Relaxed surfaces of HfAs2 (P4/nmm)

Miller indices refer to the conventional cell with roughly a = 3.7 Å, c = 8.1 Å. A slab's termination, or an adsorbate's site, needn't be the most stable one. Unless it was free, the lattice is the bulk crystal's, which may come from another functional.

A (001) slab (8 As and 4 Hf atoms), relaxed in RPBE:
12
Lattice="3.7859 0 0 0 3.7859 0 0 0 29.4426" pbc="T T F"
As 0 1.893 7.507
Hf 1.893 0 8.45
As 0 0 10.631
As 1.893 1.893 10.631
Hf 0 1.893 12.822
As 1.893 0 13.774
As 0 1.893 15.668
Hf 1.893 0 16.62
As 0 0 18.811
As 1.893 1.893 18.811
Hf 0 1.893 20.993
As 1.893 0 21.936

A (001) slab with H added as an adsorbate (32 As, 1 H and 16 Hf atoms), relaxed in RPBE with the first 24 atoms held:
49
Lattice="7.5717 0 0 0 7.5717 0 0 0 29.4426" pbc="T T F"
As 0 1.893 6.257
As 3.786 1.893 6.257
As 0 5.679 6.257
As 3.786 5.679 6.257
Hf 1.893 0 7.2
Hf 5.679 0 7.2
Hf 1.893 3.786 7.2
Hf 5.679 3.786 7.2
As 0 0 9.381
As 3.786 0 9.381
As 1.893 1.893 9.381
As 5.679 1.893 9.381
As 0 3.786 9.381
As 3.786 3.786 9.381
As 1.893 5.679 9.381
As 5.679 5.679 9.381
Hf 0 1.893 11.572
Hf 3.786 1.893 11.572
Hf 0 5.679 11.572
Hf 3.786 5.679 11.572
As 1.893 0 12.524
As 5.679 0 12.524
As 1.893 3.786 12.524
As 5.679 3.786 12.524
As 0.001 1.892 14.414
As 3.785 1.892 14.414
As 0.001 5.68 14.414
As 3.785 5.68 14.414
Hf 1.893 0 15.375
Hf 5.679 0 15.379
Hf 1.893 3.786 15.379
Hf 5.679 3.786 15.368
As 0.003 0 17.568
As 3.783 0 17.568
As 1.893 1.89 17.568
As 5.679 1.894 17.553
As 3.787 3.786 17.553
As 7.571 3.786 17.553
As 1.893 5.681 17.568
As 5.679 5.678 17.553
Hf 3.833 1.94 19.725
Hf 7.525 1.94 19.725
Hf 3.833 5.632 19.725
Hf 7.525 5.632 19.725
As 1.893 0 20.649
As 5.679 0 20.689
As 1.893 3.786 20.689
As 5.679 3.786 20.74
H 1.893 0 22.176

A (001) slab with CO added as an adsorbate (32 As, 1 C, 16 Hf and 1 O atoms), relaxed in RPBE with the first 24 atoms held:
50
Lattice="7.5717 0 0 0 7.5717 0 0 0 29.4426" pbc="T T F"
As 0 1.893 6.257
As 3.786 1.893 6.257
As 0 5.679 6.257
As 3.786 5.679 6.257
Hf 1.893 0 7.2
Hf 5.679 0 7.2
Hf 1.893 3.786 7.2
Hf 5.679 3.786 7.2
As 0 0 9.381
As 3.786 0 9.381
As 1.893 1.893 9.381
As 5.679 1.893 9.381
As 0 3.786 9.381
As 3.786 3.786 9.381
As 1.893 5.679 9.381
As 5.679 5.679 9.381
Hf 0 1.893 11.572
Hf 3.786 1.893 11.572
Hf 0 5.679 11.572
Hf 3.786 5.679 11.572
As 1.893 0 12.524
As 5.679 0 12.524
As 1.893 3.786 12.524
As 5.679 3.786 12.524
As 3.761 1.893 14.417
As 7.547 1.893 14.422
As 3.761 5.679 14.418
As 7.547 5.679 14.417
Hf 1.866 0.003 15.379
Hf 5.659 0.003 15.379
Hf 1.866 3.783 15.379
Hf 5.659 3.783 15.379
As 3.762 0.006 17.552
As 7.548 0.002 17.578
As 1.867 1.893 17.578
As 5.657 1.893 17.579
As 3.762 3.78 17.552
As 7.548 3.783 17.578
As 1.863 5.679 17.552
As 5.661 5.679 17.552
Hf 3.762 1.893 19.738
Hf 3.761 5.679 19.707
Hf 7.547 5.679 19.738
Hf 7.548 1.893 19.856
As 1.899 3.817 20.697
As 5.623 3.817 20.698
As 1.899 7.541 20.697
As 5.623 7.541 20.698
C 7.544 1.893 22.148
O 7.542 1.893 23.297
